Relaxed surfaces of ScZr4S8 (R-3m)

Miller indices refer to the conventional cell with roughly a = 7.3 Å, c = 18.4 Å. A slab's termination, or an adsorbate's site, needn't be the most stable one. Unless it was free, the lattice is the bulk crystal's, which may come from another functional.

A (0001) slab (32 S, 4 Sc and 16 Zr atoms), relaxed in r2SCAN:
52
Lattice="7.2641 0 0 0 12.5818 0 0 0 27.1445" pbc="T T F"
Sc 0 -0.001 7.959
S 1.872 1.074 8.959
S 5.392 1.074 8.959
S 3.632 4.141 9.033
S 0 4.155 9.006
S 1.786 7.38 9.043
S 5.478 7.38 9.043
S 0 10.434 8.963
S 3.632 10.505 9.043
Zr 1.836 5.264 10.408
Zr 5.428 5.264 10.408
Zr 3.632 1.973 10.549
Zr 0 2.064 10.539
Zr 3.632 8.395 10.472
Zr 1.802 11.546 10.538
Zr 5.462 11.546 10.538
Zr 0 8.525 10.563
S 3.632 6.278 11.917
S 0 0.009 12.016
S 1.814 3.184 12.013
S 5.45 3.184 12.013
S 0 6.252 11.976
S 3.632 0.002 12.119
S 1.84 9.424 12.09
S 5.424 9.424 12.09
Sc 3.632 10.519 13.518
Sc 0 4.16 13.627
S 0 2.095 15.025
S 3.632 2.088 15.128
S 1.792 5.255 15.055
S 5.472 5.255 15.055
S 1.818 11.495 15.132
S 5.446 11.495 15.132
S 0 8.4 15.227
S 3.632 8.426 15.168
Zr 3.632 0.033 16.606
Zr 0 0.124 16.596
Zr 1.83 3.133 16.607
Zr 5.434 3.133 16.607
Zr 3.632 6.154 16.582
Zr 0 6.284 16.672
Zr 1.796 9.415 16.736
Zr 5.468 9.415 16.736
S 0 4.174 18.102
S 1.846 7.298 18.101
S 5.418 7.298 18.101
S 0 10.538 18.112
S 3.632 10.524 18.138
S 1.76 1.023 18.185
S 5.504 1.023 18.185
S 3.632 4.245 18.181
Sc 3.632 2.098 19.185

A (0001) slab with H added as an adsorbate (1 H, 32 S, 4 Sc and 16 Zr atoms), relaxed in r2SCAN with the first 27 atoms held:
53
Lattice="7.2641 0 0 0 12.5818 0 0 0 27.1445" pbc="T T F"
Sc 0 -0.001 6.709
S 1.872 1.074 7.709
S 5.392 1.074 7.709
S 0 10.434 7.713
S 3.632 4.141 7.783
S 0 4.155 7.756
S 1.786 7.38 7.793
S 5.478 7.38 7.793
S 3.632 10.505 7.793
Zr 1.836 5.264 9.158
Zr 5.428 5.264 9.158
Zr 3.632 8.395 9.222
Zr 3.632 1.973 9.299
Zr 0 2.064 9.289
Zr 0 8.525 9.313
Zr 1.802 11.546 9.288
Zr 5.462 11.546 9.288
S 0 6.252 10.726
S 3.632 6.278 10.667
S 0 0.009 10.766
S 1.814 3.184 10.763
S 5.45 3.184 10.763
S 1.84 9.424 10.84
S 5.424 9.424 10.84
S 3.632 0.002 10.869
Sc 3.632 10.519 12.268
Sc 0 4.16 12.377
S 0 2.089 13.76
S 1.789 5.275 13.794
S 5.475 5.275 13.794
S 3.632 2.091 13.885
S 3.632 8.437 13.913
S 1.815 11.508 13.876
S 5.449 11.508 13.876
S 0 8.414 13.971
Zr 3.632 0.018 15.342
Zr 1.807 3.146 15.332
Zr 5.457 3.146 15.332
Zr 3.632 6.161 15.32
Zr 0 0.137 15.351
Zr 0 6.295 15.422
Zr 1.791 9.424 15.487
Zr 5.473 9.424 15.487
S 0 4.18 16.828
S 1.851 7.291 16.836
S 5.413 7.291 16.836
S 1.797 1.042 16.922
S 5.467 1.042 16.922
S 3.632 4.217 16.911
S 0 10.548 16.858
S 3.632 10.523 16.874
Sc 3.632 2.122 18.172
H 3.632 2.178 19.985

A (0001) slab with N added as an adsorbate (1 N, 32 S, 4 Sc and 16 Zr atoms), relaxed in r2SCAN with the first 27 atoms held:
53
Lattice="7.2641 0 0 0 12.5818 0 0 0 27.1445" pbc="T T F"
Sc 0 -0.001 6.709
S 1.872 1.074 7.709
S 5.392 1.074 7.709
S 0 10.434 7.713
S 3.632 4.141 7.783
S 0 4.155 7.756
S 1.786 7.38 7.793
S 5.478 7.38 7.793
S 3.632 10.505 7.793
Zr 1.836 5.264 9.158
Zr 5.428 5.264 9.158
Zr 3.632 8.395 9.222
Zr 3.632 1.973 9.299
Zr 0 2.064 9.289
Zr 0 8.525 9.313
Zr 1.802 11.546 9.288
Zr 5.462 11.546 9.288
S 0 6.252 10.726
S 3.632 6.278 10.667
S 0 0.009 10.766
S 1.814 3.184 10.763
S 5.45 3.184 10.763
S 1.84 9.424 10.84
S 5.424 9.424 10.84
S 3.632 0.002 10.869
Sc 3.632 10.519 12.268
Sc 0 4.16 12.377
S 7.247 2.097 13.754
S 5.5 5.254 13.782
S 3.601 2.084 13.881
S 1.645 5.304 13.862
S 3.616 8.489 13.922
S 1.823 11.51 13.89
S 5.44 11.414 13.97
S 7.243 8.413 14.088
Zr 3.608 6.169 15.219
Zr 1.791 3.138 15.347
Zr 5.417 3.126 15.326
Zr 3.645 0.01 15.361
Zr 7.26 0.144 15.35
Zr 1.781 9.439 15.52
Zr 7.119 6.378 15.642
Zr 5.446 9.283 15.702
N 5.174 7.175 16.176
S 1.969 7.298 16.833
S 1.77 1.045 16.935
S 5.486 1.044 16.935
S 7.222 4.154 16.879
S 3.619 4.282 16.873
S 0.043 10.635 16.875
S 3.614 10.546 16.952
S 5.999 7.628 17.6
Sc 3.625 2.156 17.919

A (0001) slab with N added as an adsorbate (1 N, 32 S, 4 Sc and 16 Zr atoms), relaxed in r2SCAN with the first 27 atoms held:
53
Lattice="7.2641 0 0 0 12.5818 0 0 0 27.1445" pbc="T T F"
Sc 0 -0.001 6.709
S 1.872 1.074 7.709
S 5.392 1.074 7.709
S 0 10.434 7.713
S 3.632 4.141 7.783
S 0 4.155 7.756
S 1.786 7.38 7.793
S 5.478 7.38 7.793
S 3.632 10.505 7.793
Zr 1.836 5.264 9.158
Zr 5.428 5.264 9.158
Zr 3.632 8.395 9.222
Zr 3.632 1.973 9.299
Zr 0 2.064 9.289
Zr 0 8.525 9.313
Zr 1.802 11.546 9.288
Zr 5.462 11.546 9.288
S 0 6.252 10.726
S 3.632 6.278 10.667
S 0 0.009 10.766
S 1.814 3.184 10.763
S 5.45 3.184 10.763
S 1.84 9.424 10.84
S 5.424 9.424 10.84
S 3.632 0.002 10.869
Sc 3.632 10.519 12.268
Sc 0 4.16 12.377
S 0.012 2.061 13.714
S 5.497 5.329 13.791
S 1.795 11.473 13.841
S 3.435 2.108 13.918
S 1.727 5.278 13.903
S 3.63 8.417 13.917
S 5.434 11.473 13.864
S 7.252 8.286 14.084
Zr 5.398 3.12 15.176
Zr 3.589 0.013 15.31
Zr 7.259 0.104 15.306
Zr 3.642 6.153 15.325
Zr 1.65 3.209 15.541
Zr 1.774 9.398 15.466
Zr 5.475 9.398 15.484
Zr 0.014 6.148 15.739
N 6.976 4.045 16.185
S 1.745 1.004 16.946
S 5.493 1.049 16.851
S 3.741 4.212 16.876
S 5.374 7.292 16.917
S 1.95 7.365 16.891
S 3.627 10.541 16.863
S 7.254 10.542 16.851
S 0.512 4.459 17.631
Sc 3.643 2.088 17.913

A (0001) slab (32 S, 4 Sc and 16 Zr atoms), relaxed in r2SCAN with the first 27 atoms held:
52
Lattice="7.2641 0 0 0 12.5818 0 0 0 27.1445" pbc="T T F"
Sc 0 -0.001 6.709
S 1.872 1.074 7.709
S 5.392 1.074 7.709
S 0 10.434 7.713
S 3.632 4.141 7.783
S 0 4.155 7.756
S 1.786 7.38 7.793
S 5.478 7.38 7.793
S 3.632 10.505 7.793
Zr 1.836 5.264 9.158
Zr 5.428 5.264 9.158
Zr 3.632 8.395 9.222
Zr 3.632 1.973 9.299
Zr 0 2.064 9.289
Zr 0 8.525 9.313
Zr 1.802 11.546 9.288
Zr 5.462 11.546 9.288
S 0 6.252 10.726
S 3.632 6.278 10.667
S 0 0.009 10.766
S 1.814 3.184 10.763
S 5.45 3.184 10.763
S 1.84 9.424 10.84
S 5.424 9.424 10.84
S 3.632 0.002 10.869
Sc 3.632 10.519 12.268
Sc 0 4.16 12.377
S 7.263 2.097 13.772
S 1.791 5.265 13.794
S 5.474 5.266 13.795
S 3.635 2.098 13.872
S 3.63 8.438 13.908
S 1.822 11.506 13.877
S 5.45 11.505 13.87
S 0.007 8.416 13.965
Zr 0.004 0.132 15.346
Zr 1.83 3.14 15.346
Zr 3.631 6.163 15.315
Zr 3.64 0.043 15.352
Zr 5.436 3.144 15.351
Zr 0.003 6.297 15.407
Zr 1.797 9.433 15.485
Zr 5.471 9.429 15.465
S 0 4.19 16.839
S 1.845 7.307 16.838
S 5.412 7.307 16.828
S 1.762 1.035 16.932
S 5.507 1.038 16.932
S 3.629 4.257 16.916
S 3.639 10.532 16.881
S 7.263 10.543 16.859
Sc 3.633 2.113 17.924
